Relaxed structures: Co(0001) on VN(001) (rock salt structure)

The metal film is strained to fit the substrate, and the learned potential PET-MAD placed it. DFT then relaxed the substrate's upper half and the film's two nearest planes, with the rest of the film rigid.

The substrate's slab alone (28 N and 28 V atoms), relaxed in r2SCAN+rVV10:
56
Lattice="2.894 5.788 0 -8.682 2.894 0 0 0 25.1368" pbc="T T F"
N -8.671 2.893 5.5
N -5.777 2.893 5.5
N -2.883 2.893 5.5
N 0.011 2.893 5.5
N -5.777 5.787 5.5
N -2.883 5.787 5.5
N 0.011 5.787 5.5
V -4.327 1.445 5.735
V -1.433 1.445 5.735
V -7.221 4.339 5.735
V -4.327 4.339 5.735
V -1.433 4.339 5.735
V 1.461 4.339 5.735
V -4.327 7.233 5.735
V 0 0 7.63
N -4.341 1.447 7.63
N -1.447 1.447 7.63
V -5.788 2.894 7.63
V -2.894 2.894 7.63
V 0 2.894 7.63
N -7.235 4.341 7.63
N -4.341 4.341 7.63
N -1.447 4.341 7.63
N 1.447 4.341 7.63
V -5.788 5.788 7.63
V -2.894 5.788 7.63
V 0 5.788 7.63
N -4.341 7.235 7.63
N 0 0.017 9.704
N -2.869 2.83 9.697
N -5.784 2.913 9.712
N -0.024 2.935 9.701
N -5.76 5.73 9.703
N -0.001 5.76 9.713
N -2.915 5.86 9.694
V -4.332 1.448 9.831
V -1.418 1.42 9.825
V -4.222 4.322 9.786
V 1.512 4.309 9.793
V -7.275 4.37 9.821
V -1.553 4.36 9.785
V -4.406 7.258 9.803
V -2.926 2.83 11.631
V -5.756 2.853 11.621
V 0.063 2.854 11.615
V -8.629 2.982 11.642
V -5.89 5.782 11.619
V -2.825 5.83 11.621
V -0.044 5.816 11.625
N -1.446 4.313 11.823
N -4.318 4.355 11.81
N 1.438 4.372 11.845
N -4.362 7.218 11.845
N -1.437 1.446 11.894
N -7.191 4.315 11.937
N -4.343 1.453 11.958

The strained film alone (44 Co atoms), relaxed in r2SCAN+rVV10:
44
Lattice="2.894 5.788 0 -8.682 2.894 0 0 0 25.1368" pbc="T T F"
Co -2.172 1.31 14.012
Co 0.188 2.374 14.013
Co -4.27 2.635 14.014
Co -1.915 3.688 14.014
Co -6.396 3.947 14.014
Co 0.461 4.742 14.014
Co -4.014 5.002 14.018
Co 2.825 5.788 14.012
Co -1.646 6.054 14.013
Co -6.12 6.313 14.016
Co -3.75 7.373 14.014
Co -0.766 1.331 15.934
Co -2.872 2.65 15.939
Co -7.348 2.91 15.933
Co -0.506 3.699 15.94
Co -4.976 3.966 15.939
Co 1.862 4.752 15.933
Co -2.607 5.017 15.939
Co -7.087 5.277 15.932
Co -0.241 6.069 15.931
Co -4.71 6.331 15.93
Co -2.346 7.386 15.931
Co -2.114 1.23 17.959
Co 0.254 2.282 17.959
Co -4.218 2.545 17.959
Co -1.851 3.597 17.959
Co -6.323 3.86 17.959
Co 0.517 4.65 17.959
Co -3.955 4.913 17.959
Co -1.588 5.965 17.959
Co -6.06 6.228 17.959
Co -3.692 7.281 17.959
Co -5.797 8.596 17.959
Co -0.623 1.142 19.962
Co -2.727 2.457 19.962
Co -7.2 2.72 19.962
Co -0.36 3.51 19.962
Co -4.832 3.773 19.962
Co 2.008 4.562 19.962
Co -2.464 4.825 19.962
Co -6.937 5.088 19.962
Co -0.097 5.878 19.962
Co -4.569 6.141 19.962
Co -2.201 7.193 19.962

The substrate's slab alone (28 N and 28 V atoms), relaxed in r2SCAN+rVV10:
56
Lattice="2.894 5.788 0 -8.682 2.894 0 0 0 25.1368" pbc="T T F"
N -8.671 2.893 5.5
N -5.777 2.893 5.5
N -2.883 2.893 5.5
N 0.011 2.893 5.5
N -5.777 5.787 5.5
N -2.883 5.787 5.5
N 0.011 5.787 5.5
V -4.327 1.445 5.735
V -1.433 1.445 5.735
V -7.221 4.339 5.735
V -4.327 4.339 5.735
V -1.433 4.339 5.735
V 1.461 4.339 5.735
V -4.327 7.233 5.735
V 0 0 7.63
N -4.341 1.447 7.63
N -1.447 1.447 7.63
V -5.788 2.894 7.63
V -2.894 2.894 7.63
V 0 2.894 7.63
N -7.235 4.341 7.63
N -4.341 4.341 7.63
N -1.447 4.341 7.63
N 1.447 4.341 7.63
V -5.788 5.788 7.63
V -2.894 5.788 7.63
V 0 5.788 7.63
N -4.341 7.235 7.63
N -8.659 2.895 9.704
N -5.765 2.895 9.704
N -2.872 2.895 9.704
N 0.022 2.895 9.704
N -5.765 5.789 9.704
N -2.871 5.789 9.704
N 0.022 5.789 9.704
V -4.314 1.448 9.798
V -1.42 1.448 9.798
V -7.208 4.342 9.799
V -4.314 4.342 9.798
V -1.42 4.342 9.798
V 1.474 4.342 9.799
V -4.314 7.236 9.799
V -5.8 2.892 11.623
V -2.906 2.892 11.623
V -0.012 2.892 11.623
V -5.8 5.786 11.623
V -2.906 5.786 11.623
V -0.012 5.786 11.623
V 2.883 5.786 11.623
N -1.449 1.445 11.871
N -7.237 4.34 11.871
N -4.343 4.339 11.871
N -1.449 4.339 11.871
N 1.445 4.339 11.871
N -4.343 7.233 11.871
N -1.449 7.234 11.871

The strained film alone (44 Co atoms), relaxed in r2SCAN+rVV10:
44
Lattice="2.894 5.788 0 -8.682 2.894 0 0 0 25.1368" pbc="T T F"
Co -2.525 1.211 14.154
Co -0.157 2.263 14.154
Co -4.63 2.526 14.154
Co -2.262 3.579 14.154
Co -6.734 3.842 14.154
Co 0.106 4.631 14.154
Co -4.367 4.894 14.154
Co 2.474 5.684 14.154
Co -1.999 5.947 14.154
Co -6.471 6.21 14.154
Co -4.104 7.262 14.154
Co -1.119 1.219 16.073
Co -3.224 2.534 16.073
Co -7.696 2.797 16.073
Co -0.856 3.587 16.073
Co -5.328 3.85 16.073
Co 1.512 4.639 16.073
Co -2.96 4.902 16.073
Co -7.433 5.165 16.073
Co -0.593 5.954 16.073
Co -5.065 6.218 16.073
Co -2.697 7.27 16.073
Co -2.502 1.21 18.098
Co -0.134 2.262 18.098
Co -4.606 2.525 18.098
Co -2.239 3.578 18.098
Co -6.711 3.841 18.098
Co 0.129 4.63 18.098
Co -4.343 4.893 18.098
Co 2.497 5.682 18.098
Co -1.975 5.945 18.098
Co -6.448 6.209 18.098
Co -4.08 7.261 18.098
Co -1.011 1.122 20.102
Co -3.115 2.438 20.102
Co -7.588 2.701 20.102
Co -0.748 3.49 20.102
Co -5.22 3.753 20.102
Co 1.62 4.542 20.102
Co -2.852 4.805 20.102
Co -7.325 5.069 20.102
Co -0.485 5.858 20.102
Co -4.957 6.121 20.102
Co -2.589 7.173 20.102

The substrate's slab alone (28 N and 28 V atoms), relaxed in r2SCAN+rVV10:
56
Lattice="2.894 5.788 0 -8.682 2.894 0 0 0 25.1368" pbc="T T F"
N -8.671 2.893 5.5
N -5.777 2.893 5.5
N -2.883 2.893 5.5
N 0.011 2.893 5.5
N -5.777 5.787 5.5
N -2.883 5.787 5.5
N 0.011 5.787 5.5
V -4.327 1.445 5.735
V -1.433 1.445 5.735
V -7.221 4.339 5.735
V -4.327 4.339 5.735
V -1.433 4.339 5.735
V 1.461 4.339 5.735
V -4.327 7.233 5.735
V 0 0 7.63
N -4.341 1.447 7.63
N -1.447 1.447 7.63
V -5.788 2.894 7.63
V -2.894 2.894 7.63
V 0 2.894 7.63
N -7.235 4.341 7.63
N -4.341 4.341 7.63
N -1.447 4.341 7.63
N 1.447 4.341 7.63
V -5.788 5.788 7.63
V -2.894 5.788 7.63
V 0 5.788 7.63
N -4.341 7.235 7.63
V -4.339 1.449 9.774
V -1.444 1.448 9.769
N -5.788 2.892 9.766
N -2.891 2.893 9.766
N 0.003 2.891 9.766
V -7.236 4.332 9.781
V -4.34 4.335 9.767
V -1.442 4.338 9.772
V 1.443 4.34 9.777
N -5.789 5.784 9.766
N -2.891 5.785 9.767
N 0.001 5.788 9.767
V -4.338 7.227 9.766
N -5.788 8.678 9.765
V -0.005 0.003 11.721
V -5.782 2.897 11.721
V -2.892 2.893 11.722
V 0.01 2.892 11.722
V -5.79 5.787 11.721
V -2.894 5.788 11.72
V -0.001 5.784 11.723
N -1.446 1.447 11.922
N -7.235 4.338 11.922
N -4.34 4.341 11.919
N -1.444 4.339 11.918
N 1.45 4.341 11.924
N -4.338 7.233 11.916
N -1.445 7.233 11.919
